Relaxed structures: P-3m1 MgI2(01-11) on F-43m GaAs(100)

3 cells of MgI2(01-11) on 6 of GaAs(100), with [11-2-3] along [01-1]; the film is strained by +2.8% and −3.7% in the plane and +0.5% along its normal. The learned potential PET-MAD placed the film on the substrate, for up to three pairs of terminations. DFT then relaxed up to 6 Å on each side of the interface, with the rest of the substrate held and the rest of the film rigid, and the same atoms of each slab alone.

The interface (48 As, 48 Ga, 36 I and 18 Mg atoms), relaxed in r2SCAN+rVV10:
150
Lattice="0 7.9899 0 -11.9848 -3.9949 0 0 0 53.76" pbc="T T F"
Ga -7.989 -0.001 6.91
Ga -3.994 3.994 6.91
Ga 0.001 7.989 6.91
As -7.993 -2.287 7.005
As -3.998 1.708 7.005
As -7.996 2.286 7.005
As -0.006 2.286 7.005
As -0.003 5.703 7.005
As -4.001 6.281 7.005
Ga -9.991 -2 8.513
Ga -5.997 -1.999 8.512
Ga -9.992 1.996 8.512
Ga -5.996 1.995 8.513
Ga -2.002 1.996 8.512
Ga -2.001 5.99 8.513
As -9.986 -0.004 9.959
As -5.995 -0.003 9.96
As -1.996 -0.004 9.959
As -9.99 3.992 9.96
As -5.991 3.991 9.959
As -2 3.992 9.96
Ga -7.99 0 11.368
Ga -3.995 0 11.368
Ga 0 0 11.368
Ga -7.99 3.995 11.368
Ga -3.995 3.995 11.368
Ga 0 3.995 11.368
As -7.99 -1.998 12.78
As -7.99 1.998 12.78
As -3.995 1.998 12.78
As 0 1.998 12.78
As -3.995 5.992 12.78
As 0 5.992 12.78
Ga -9.987 -1.998 14.193
Ga -5.992 -1.997 14.193
Ga -9.987 1.997 14.193
Ga -5.992 1.998 14.193
Ga -1.997 1.998 14.193
Ga -1.997 5.992 14.193
As -9.987 0 15.605
As -5.992 0 15.605
As -1.997 0 15.605
As -9.987 3.995 15.605
As -5.992 3.995 15.605
As -1.997 3.995 15.605
Ga -7.99 0 17.017
Ga -3.995 0 17.017
Ga 0 0 17.017
Ga -7.99 3.995 17.017
Ga -3.995 3.995 17.017
Ga 0 3.995 17.017
As -7.99 -1.998 18.43
As -7.99 1.998 18.43
As -3.995 1.998 18.43
As 0 1.998 18.43
As -3.995 5.992 18.43
As 0 5.992 18.43
Ga -9.987 -1.998 19.842
Ga -5.992 -1.997 19.842
Ga -9.987 1.997 19.842
Ga -5.992 1.998 19.842
Ga -1.997 1.998 19.842
Ga -1.997 5.992 19.842
As -9.987 0 21.255
As -5.992 0 21.255
As -1.997 0 21.255
As -9.987 3.995 21.255
As -5.992 3.995 21.255
As -1.997 3.995 21.255
Ga -7.992 -0.003 22.659
Ga -3.991 0.011 22.663
Ga -7.985 3.991 22.656
Ga -3.995 4.007 22.673
Ga -0.008 3.985 22.656
Ga 0.001 7.975 22.692
As -7.983 -2.003 24.059
As -7.965 1.994 24.06
As -3.982 2.007 24.087
As -0.016 2.012 24.092
As -0.009 5.948 24.09
As -3.99 6.012 24.072
Ga -9.972 -2.094 25.481
Ga -5.988 -1.883 25.479
Ga -5.979 1.934 25.499
Ga -9.957 1.979 25.469
Ga -2.017 6.06 25.522
Ga -2.016 1.944 25.553
As -10.393 3.909 26.907
As -5.878 4.035 26.872
As -9.678 -0.057 26.989
As -6.289 0.02 27.029
As -1.738 -0.005 27.04
As -2.275 4.059 27.012
Ga -11.976 -0.213 27.286
Ga -8.159 4.027 27.489
Ga -4.011 0.1 27.604
Mg -5.546 4.251 29.453
I -11.981 -2.055 29.607
Mg -9.792 -0.323 29.856
Mg -1.869 4.095 29.913
I -3.946 2.078 29.959
I -3.766 6.293 30.075
I -8.189 4.46 30.157
I -11.549 1.876 30.293
I -7.326 0.445 30.617
I -2.071 3.964 32.908
I -10.124 -1.269 32.958
I -6.067 5.232 33.211
Mg -7.498 -0.222 33.403
Mg -11.498 1.216 33.416
Mg -3.591 6.434 33.523
I -1.013 -0.24 33.641
I -4.905 1.077 33.742
I -8.959 2.482 33.752
I -7.649 -0.533 36.32
I -11.644 0.798 36.32
I -3.654 6.125 36.32
Mg -5.079 0.727 36.628
Mg -9.074 2.059 36.628
Mg -1.084 7.385 36.628
I -10.499 -3.339 36.935
I -2.509 1.987 36.935
I -6.504 3.319 36.935
I -5.222 0.378 39.525
I -9.217 1.71 39.525
I -1.227 7.036 39.525
Mg -2.651 1.639 39.833
Mg -6.646 2.97 39.833
Mg -10.641 4.302 39.833
I -8.072 -2.428 40.14
I -0.082 2.898 40.14
I -4.077 4.23 40.14
I -2.779 1.287 42.724
I -6.774 2.619 42.724
I -10.769 3.95 42.724
Mg -0.188 2.52 43.034
Mg -4.183 3.852 43.034
Mg -8.178 5.184 43.034
I -5.574 -1.52 43.227
I -9.569 -0.189 43.227
I -1.579 5.138 43.227
I -0.289 2.205 45.918
I -4.284 3.537 45.918
I -8.279 4.869 45.918
Mg -5.681 -1.731 46.046
Mg -9.676 -0.4 46.046
Mg -1.686 4.927 46.046
I -3.173 -0.818 46.883
I -7.168 0.514 46.883
I -11.163 1.845 46.883

The strained slab of P-3m1 MgI2(01-11) alone (36 I and 18 Mg atoms), relaxed in r2SCAN+rVV10:
54
Lattice="0 7.9899 0 -11.9848 -3.9949 0 0 0 30.72" pbc="T T F"
I -0.544 1.861 6.705
I -4.537 3.186 6.705
I -8.534 4.518 6.702
Mg -10.025 -1.224 7.544
Mg -2.035 4.105 7.546
Mg -6.031 5.433 7.543
I -7.437 0.164 7.676
I -11.429 1.496 7.675
I -3.44 6.819 7.674
I -10.147 -1.453 10.358
I -2.158 3.873 10.362
I -6.153 5.21 10.355
Mg -7.548 -0.163 10.553
Mg -11.541 1.167 10.554
Mg -3.55 6.493 10.553
I -0.961 -0.266 10.874
I -4.955 1.065 10.872
I -8.954 2.398 10.874
I -7.65 -0.546 13.455
I -11.645 0.786 13.455
I -3.655 6.113 13.455
Mg -5.08 0.715 13.763
Mg -9.075 2.047 13.763
Mg -1.085 7.373 13.763
I -10.5 -3.352 14.07
I -2.51 1.975 14.07
I -6.505 3.307 14.07
I -5.223 0.366 16.66
I -9.218 1.697 16.66
I -1.228 7.024 16.66
Mg -2.652 1.626 16.968
Mg -6.647 2.958 16.968
Mg -10.642 4.29 16.968
I -8.073 -2.44 17.274
I -0.083 2.886 17.274
I -4.078 4.218 17.274
I -2.78 1.275 19.859
I -6.775 2.607 19.859
I -10.77 3.938 19.859
Mg -0.189 2.508 20.169
Mg -4.184 3.84 20.169
Mg -8.179 5.171 20.169
I -5.575 -1.532 20.362
I -9.57 -0.201 20.362
I -1.581 5.126 20.362
I -0.29 2.193 23.053
I -4.285 3.525 23.053
I -8.28 4.857 23.053
Mg -5.682 -1.744 23.181
Mg -9.677 -0.412 23.181
Mg -1.687 4.915 23.181
I -3.175 -0.83 24.018
I -7.169 0.502 24.018
I -11.164 1.833 24.018

The interface (48 As, 48 Ga, 36 I and 18 Mg atoms), relaxed in r2SCAN+rVV10:
150
Lattice="0 7.9899 0 -11.9848 -3.9949 0 0 0 56" pbc="T T F"
As -7.987 -2.018 6.548
As -11.982 1.977 6.548
As -3.993 1.977 6.548
Ga -9.488 -2.001 8.334
Ga -6.496 -2.001 8.34
Ga -10.491 1.994 8.34
Ga -5.493 1.994 8.334
Ga -2.501 1.994 8.34
Ga -1.498 5.989 8.334
As -9.986 -0.004 9.661
As -5.993 -0.001 9.66
As -1.997 -0.004 9.661
As -9.988 3.994 9.66
As -5.992 3.991 9.661
As -1.998 3.994 9.66
Ga -7.99 0.022 11.093
Ga -3.996 -0.021 11.092
Ga 0 0.022 11.093
Ga -7.991 3.974 11.092
Ga -3.995 4.017 11.093
Ga -0.001 3.974 11.092
As -7.99 -1.998 12.508
As -7.99 1.998 12.508
As -3.995 1.998 12.508
As 0 1.998 12.508
As -3.995 5.992 12.508
As 0 5.992 12.508
Ga -9.987 -1.998 13.92
Ga -5.992 -1.997 13.92
Ga -9.987 1.997 13.92
Ga -5.992 1.998 13.92
Ga -1.997 1.998 13.92
Ga -1.997 5.992 13.92
As -9.987 0 15.333
As -5.992 0 15.333
As -1.997 0 15.333
As -9.987 3.995 15.333
As -5.992 3.995 15.333
As -1.997 3.995 15.333
Ga -7.99 0 16.745
Ga -3.995 0 16.745
Ga 0 0 16.745
Ga -7.99 3.995 16.745
Ga -3.995 3.995 16.745
Ga 0 3.995 16.745
As -7.99 -1.998 18.157
As -7.99 1.998 18.157
As -3.995 1.998 18.157
As 0 1.998 18.157
As -3.995 5.992 18.157
As 0 5.992 18.157
Ga -9.987 -1.998 19.57
Ga -5.992 -1.997 19.57
Ga -9.987 1.997 19.57
Ga -5.992 1.998 19.57
Ga -1.997 1.998 19.57
Ga -1.997 5.992 19.57
As -9.987 0 20.982
As -5.992 0 20.982
As -1.997 0 20.982
As -9.987 3.995 20.982
As -5.992 3.995 20.982
As -1.997 3.995 20.982
Ga -7.99 0 22.395
Ga -3.995 0 22.395
Ga 0 0 22.395
Ga -7.99 3.995 22.395
Ga -3.995 3.995 22.395
Ga 0 3.995 22.395
As -11.974 -1.993 23.826
As -7.977 -1.998 23.808
As -11.969 1.994 23.791
As -4.029 2.002 23.81
As -4.018 5.988 23.777
As -7.981 1.998 23.875
Ga -2.006 5.989 25.14
Ga -9.949 -2.009 25.244
Ga -2.032 2.022 25.198
Ga -5.987 5.991 25.23
Ga -10.026 1.976 25.275
Ga -5.96 2.017 25.334
As -2.013 -0.018 26.527
As -2.043 4.038 26.588
As -10.014 -0.04 26.735
As -5.962 -0.048 26.714
As -9.989 3.991 26.721
As -5.976 4.069 26.765
Ga -0.09 0.429 27.939
Ga -7.975 0.471 28.018
Ga -0.122 3.503 27.975
Ga -3.893 -0.349 28.061
Ga -7.986 3.491 28.066
Ga -3.927 4.493 28.118
As -1.017 1.937 29.466
As -7.407 1.957 29.718
As -3.223 6.097 29.731
I -6.792 5.102 31.885
I -10.631 -1.614 32.237
I -2.676 3.546 32.327
Mg -4.167 6.029 32.442
Mg -8.132 -0.588 32.907
I -5.564 0.725 32.922
I -1.502 7.313 32.917
I -9.567 2.057 33.038
Mg -0.175 4.65 32.976
I -4.283 5.774 35.463
I -8.243 -0.917 35.692
I -0.275 4.416 35.753
Mg -5.64 0.345 35.872
Mg -9.653 1.72 35.921
Mg -1.706 7.018 35.869
I -3.071 1.604 36.187
I -7.052 2.935 36.195
I -11.085 4.275 36.201
I -5.771 -0.017 38.792
I -9.766 1.315 38.792
I -1.776 6.641 38.792
Mg -3.2 1.243 39.1
Mg -7.195 2.575 39.1
Mg -11.19 3.907 39.1
I -8.621 -2.823 39.407
I -0.631 2.503 39.407
I -4.626 3.835 39.407
I -3.343 0.894 41.997
I -7.338 2.226 41.997
I -11.333 3.558 41.997
Mg -0.773 2.155 42.304
Mg -4.768 3.486 42.304
Mg -8.762 4.818 42.304
I -6.193 -1.912 42.611
I -10.188 -0.58 42.611
I -2.198 4.747 42.611
I -0.9 1.803 45.195
I -4.895 3.135 45.195
I -8.89 4.467 45.195
Mg -10.294 -0.958 45.506
Mg -2.304 4.368 45.506
Mg -6.299 5.7 45.506
I -3.696 -1.004 45.699
I -7.691 0.328 45.699
I -11.686 1.659 45.699
I -10.396 -1.273 48.39
I -2.406 4.053 48.39
I -6.401 5.385 48.39
Mg -3.802 -1.215 48.518
Mg -7.797 0.117 48.518
Mg -11.792 1.448 48.518
I -1.295 -0.302 49.355
I -5.29 1.03 49.355
I -9.284 2.362 49.355
